Relaxed structures: Sr4CaAl9

One point defect at a time was put into Sr4CaAl9: Ca-on-Sr antisite (14-fold site); Ca interstitial; O interstitial. The perfect cell has 28 atoms. Its lattice was held, and the atoms relaxed.

Sr4CaAl9 (R-3m), relaxed in PBEsol:
{"group": "R-3m", "cell": {"a": 5.762, "c": 35.275}, "sites": [["Al", "3b", 0, 0, 0.5], ["Al", "6c", 0, 0, 0.3742], ["Al", "18h", 0.0072, 0.5036, 0.7671], ["Ca", "3a", 0, 0, 0], ["Sr", "6c", 0, 0, 0.1834], ["Sr", "6c", 0, 0, 0.2838]]}

Sr4CaAl9 (R-3m), relaxed in r2SCAN+D3(BJ):
{"group": "R-3m", "cell": {"a": 5.779, "c": 35.366}, "sites": [["Al", "3b", 0, 0, 0.5], ["Al", "6c", 0, 0, 0.375], ["Al", "18h", 0.0066, 0.5033, 0.7672], ["Ca", "3a", 0, 0, 0], ["Sr", "6c", 0, 0, 0.1833], ["Sr", "6c", 0, 0, 0.2842]]}

A neutral Ca-on-Sr antisite (14-fold site) in Sr4CaAl9 (R-3m), 28-atom cell, relaxed in r2SCAN:
28
Lattice="-2.9093 -5.0391 0 2.9093 -5.0391 0 2.9093 -1.6797 23.7204" pbc="T T T"
Ca 2.909 -5.039 0.016
Al 0 -6.719 1.524
Sr 0 -3.359 1.767
Al 0 -8.43 3.617
Al -1.482 -5.863 3.617
Al 1.482 -5.863 3.617
Sr 0 -3.359 5.381
Al 0 -6.719 5.985
Sr 2.909 -5.039 6.57
Al 1.488 -7.578 8.348
Al 0 -5.001 8.348
Al 1.422 -2.539 8.348
Ca 2.909 -5.039 10.093
Al 0 -6.719 10.403
Ca 0 -3.359 11.723
Al 2.909 -5.039 13.283
Sr 0 -6.719 13.594
Al 1.481 -9.223 15.394
Al 2.909 -6.749 15.394
Al 1.428 -4.184 15.394
Sr 0 -6.719 17.166
Al 2.909 -5.039 17.758
Sr 2.909 -8.399 18.353
Al 1.427 -5.895 20.118
Al 4.391 -5.895 20.118
Al 2.909 -3.328 20.118
Sr 2.909 -8.399 21.969
Al 2.909 -5.039 22.212

A neutral Ca-on-Sr antisite (14-fold site) in Sr4CaAl9 (R-3m), 28-atom cell, relaxed in PBEsol:
28
Lattice="-2.8809 -4.9899 0 2.8809 -4.9899 0 2.8809 -1.6633 23.5165" pbc="T T T"
Ca 2.881 -4.99 0.015
Al 0 -6.653 1.466
Sr 0 -3.327 1.76
Al 0 -8.352 3.576
Al -1.471 -5.804 3.576
Al 1.471 -5.804 3.576
Sr 0 -3.327 5.329
Al 0 -6.653 5.931
Sr 2.881 -4.99 6.515
Al 1.476 -7.505 8.278
Al 0 -4.949 8.278
Al 1.405 -2.515 8.278
Ca 2.881 -4.99 9.997
Al 0 -6.653 10.351
Ca 0 -3.327 11.643
Al 2.881 -4.99 13.127
Sr 0 -6.653 13.49
Al 1.47 -9.131 15.256
Al 2.881 -6.687 15.256
Al 1.411 -4.141 15.256
Sr 0 -6.653 17.016
Al 2.881 -4.99 17.607
Sr 2.881 -8.317 18.201
Al 1.41 -5.839 19.953
Al 4.352 -5.839 19.953
Al 2.881 -3.291 19.953
Sr 2.881 -8.317 21.77
Al 2.881 -4.99 22.064

A neutral Ca-on-Sr antisite (14-fold site) in Sr4CaAl9 (R-3m), 28-atom cell, relaxed in r2SCAN+D3(BJ):
28
Lattice="-2.8897 -5.0051 0 2.8897 -5.0051 0 2.8897 -1.6684 23.5776" pbc="T T T"
Ca 2.89 -5.005 0.015
Al 0 -6.673 1.5
Sr 0 -3.337 1.755
Al 0 -8.373 3.591
Al -1.472 -5.824 3.591
Al 1.472 -5.824 3.591
Sr 0 -3.337 5.349
Al 0 -6.673 5.95
Sr 2.89 -5.005 6.53
Al 1.478 -7.527 8.301
Al 0 -4.967 8.301
Al 1.412 -2.522 8.301
Ca 2.89 -5.005 10.031
Al 0 -6.673 10.353
Ca 0 -3.337 11.664
Al 2.89 -5.005 13.188
Sr 0 -6.673 13.513
Al 1.472 -9.16 15.296
Al 2.89 -6.705 15.296
Al 1.418 -4.155 15.296
Sr 0 -6.673 17.062
Al 2.89 -5.005 17.65
Sr 2.89 -8.342 18.242
Al 1.417 -5.855 20
Al 4.363 -5.855 20
Al 2.89 -3.304 20
Sr 2.89 -8.342 21.837
Al 2.89 -5.005 22.091

A neutral Ca interstitial in Sr4CaAl9 (R-3m), 28-atom cell, relaxed in r2SCAN:
29
Lattice="-2.9093 -5.0391 0 2.9093 -5.0391 0 2.9093 -1.6797 23.7204" pbc="T T T"
Ca 0 -6.603 1.277
Sr 0 -3.244 1.843
Al 2.909 -4.923 1.903
Al 0 -8.231 3.949
Al -1.41 -5.789 3.949
Al 1.41 -5.789 3.949
Sr 0 -3.244 5.593
Al 0 -6.603 6.287
Sr 2.909 -4.923 6.822
Al 1.505 -7.472 8.513
Al 0 -4.865 8.513
Al 1.404 -2.433 8.513
Sr 2.909 -4.923 10.222
Al 0 -6.603 10.51
Ca 2.909 -8.283 11.854
Al 2.909 -4.923 13.328
Sr 0 -6.603 13.616
Al 1.495 -9.099 15.332
Al 2.909 -6.649 15.332
Al 1.415 -4.06 15.332
Sr 0 -6.603 17.019
Al 2.909 -4.923 17.618
Sr 2.909 -8.283 18.159
Al 1.442 -5.77 19.898
Al 4.376 -5.77 19.898
Al 2.909 -3.229 19.898
Sr 2.909 -8.283 21.512
Al 2.909 -4.923 22.093
Ca 0 -6.603 22.667

A neutral Ca interstitial in Sr4CaAl9 (R-3m), 28-atom cell, relaxed in PBEsol:
29
Lattice="-2.8809 -4.9899 0 2.8809 -4.9899 0 2.8809 -1.6633 23.5165" pbc="T T T"
Ca 0 -6.539 1.24
Sr 0 -3.212 1.843
Al 2.881 -4.875 1.857
Al 0 -8.159 3.912
Al -1.403 -5.728 3.912
Al 1.403 -5.728 3.912
Sr 0 -3.212 5.543
Al 0 -6.539 6.229
Sr 2.881 -4.875 6.766
Al 1.492 -7.4 8.445
Al 0 -4.816 8.445
Al 1.389 -2.41 8.445
Sr 2.881 -4.875 10.122
Al 0 -6.539 10.457
Ca 2.881 -8.202 11.76
Al 2.881 -4.875 13.175
Sr 0 -6.539 13.512
Al 1.483 -9.009 15.196
Al 2.881 -6.588 15.196
Al 1.398 -4.019 15.196
Sr 0 -6.539 16.87
Al 2.881 -4.875 17.466
Sr 2.881 -8.202 18.007
Al 1.425 -5.716 19.73
Al 4.337 -5.716 19.73
Al 2.881 -3.194 19.73
Sr 2.881 -8.202 21.328
Al 2.881 -4.875 21.945
Ca 0 -6.539 22.462

A neutral Ca interstitial in Sr4CaAl9 (R-3m), 28-atom cell, relaxed in r2SCAN+D3(BJ):
29
Lattice="-2.8897 -5.0051 0 2.8897 -5.0051 0 2.8897 -1.6684 23.5776" pbc="T T T"
Ca 0 -6.558 1.254
Sr 0 -3.222 1.829
Al 2.89 -4.89 1.878
Al 0 -8.179 3.921
Al -1.403 -5.748 3.921
Al 1.403 -5.748 3.921
Sr 0 -3.222 5.557
Al 0 -6.558 6.242
Sr 2.89 -4.89 6.78
Al 1.494 -7.421 8.463
Al 0 -4.833 8.463
Al 1.396 -2.416 8.463
Sr 2.89 -4.89 10.158
Al 0 -6.558 10.459
Ca 2.89 -8.227 11.789
Al 2.89 -4.89 13.237
Sr 0 -6.558 13.538
Al 1.485 -9.038 15.239
Al 2.89 -6.605 15.239
Al 1.405 -4.033 15.239
Sr 0 -6.558 16.917
Al 2.89 -4.89 17.514
Sr 2.89 -8.227 18.056
Al 1.433 -5.731 19.782
Al 4.347 -5.731 19.782
Al 2.89 -3.208 19.782
Sr 2.89 -8.227 21.393
Al 2.89 -4.89 21.978
Ca 0 -6.558 22.527

A neutral O interstitial in Sr4CaAl9 (R-3m), 28-atom cell, relaxed in r2SCAN:
29
Lattice="-2.9093 -5.0391 0 2.9093 -5.0391 0 2.9093 -1.6797 23.7204" pbc="T T T"
Ca -2.905 -5.035 0
Al 0.004 -6.648 1.486
O 0.004 -8.496 1.597
Sr 0.004 -3.426 1.734
Al 0.004 -8.611 3.463
Al -1.434 -6.009 3.712
Al 1.443 -6.009 3.712
Sr 0.004 -3.428 5.39
Al 0.004 -6.711 6.052
Sr 2.914 -5.067 6.567
Al 1.492 -7.596 8.339
Al 0.004 -5.009 8.335
Al 1.426 -2.557 8.339
Sr 2.914 -5.036 10.157
Al 0.004 -6.725 10.407
Ca 2.914 -8.371 11.884
Al 2.914 -4.981 13.378
Sr 0.004 -6.66 13.634
Al 1.486 -9.152 15.454
Al 2.914 -6.68 15.457
Al 1.432 -4.113 15.454
Sr 0.004 -6.636 17.204
Al 2.914 -4.95 17.789
Sr 2.914 -8.31 18.375
Al 1.43 -5.798 20.133
Al 4.397 -5.798 20.133
Al 2.914 -3.231 20.118
Sr 2.914 -8.283 21.928
Al 2.914 -4.923 22.199

A neutral O interstitial in Sr4CaAl9 (R-3m), 28-atom cell, relaxed in PBEsol:
29
Lattice="-2.8809 -4.9899 0 2.8809 -4.9899 0 2.8809 -1.6633 23.5165" pbc="T T T"
Al 0.004 -6.57 1.433
O 0.004 -8.422 1.579
Sr 0.004 -3.385 1.735
Al 0.004 -8.503 3.459
Al -1.432 -5.937 3.673
Al 1.44 -5.937 3.673
Sr 0.004 -3.391 5.349
Al 0.004 -6.652 5.993
Sr 2.885 -5.018 6.515
Al 1.48 -7.524 8.276
Al 0.004 -4.959 8.273
Al 1.409 -2.534 8.276
Sr 2.885 -4.989 10.058
Al 0.004 -6.661 10.358
Ca 2.885 -8.292 11.776
Al 2.885 -4.935 13.222
Sr 0.004 -6.597 13.528
Al 1.475 -9.063 15.313
Al 2.885 -6.622 15.317
Al 1.414 -4.074 15.313
Sr 0.004 -6.575 17.05
Al 2.885 -4.906 17.634
Sr 2.885 -8.233 18.22
Al 2.885 -3.2 19.949
Al 1.413 -5.747 19.963
Al 4.357 -5.747 19.963
Sr 2.885 -8.207 21.725
Al 2.885 -4.879 22.045
Ca 0.004 -6.647 23.507

A neutral O interstitial in Sr4CaAl9 (R-3m), 28-atom cell, relaxed in r2SCAN+D3(BJ):
29
Lattice="-2.8897 -5.0051 0 2.8897 -5.0051 0 2.8897 -1.6684 23.5776" pbc="T T T"
Al 0.004 -6.596 1.467
O 0.004 -8.44 1.582
Sr 0.004 -3.399 1.724
Al 0.004 -8.541 3.448
Al -1.428 -5.962 3.687
Al 1.437 -5.962 3.687
Sr 0.004 -3.403 5.359
Al 0.004 -6.669 6.011
Sr 2.894 -5.03 6.527
Al 1.483 -7.544 8.293
Al 0.004 -4.974 8.289
Al 1.416 -2.539 8.293
Sr 2.894 -5.002 10.095
Al 0.004 -6.679 10.358
Ca 2.894 -8.315 11.812
Al 2.894 -4.948 13.286
Sr 0.004 -6.616 13.554
Al 1.477 -9.091 15.358
Al 2.894 -6.638 15.361
Al 1.421 -4.086 15.358
Sr 0.004 -6.594 17.1
Al 2.894 -4.92 17.683
Sr 2.894 -8.257 18.267
Al 1.419 -5.763 20.016
Al 4.369 -5.763 20.016
Al 2.894 -3.212 20.001
Sr 2.894 -8.233 21.797
Al 2.894 -4.893 22.077
Ca 0.004 -6.673 23.562
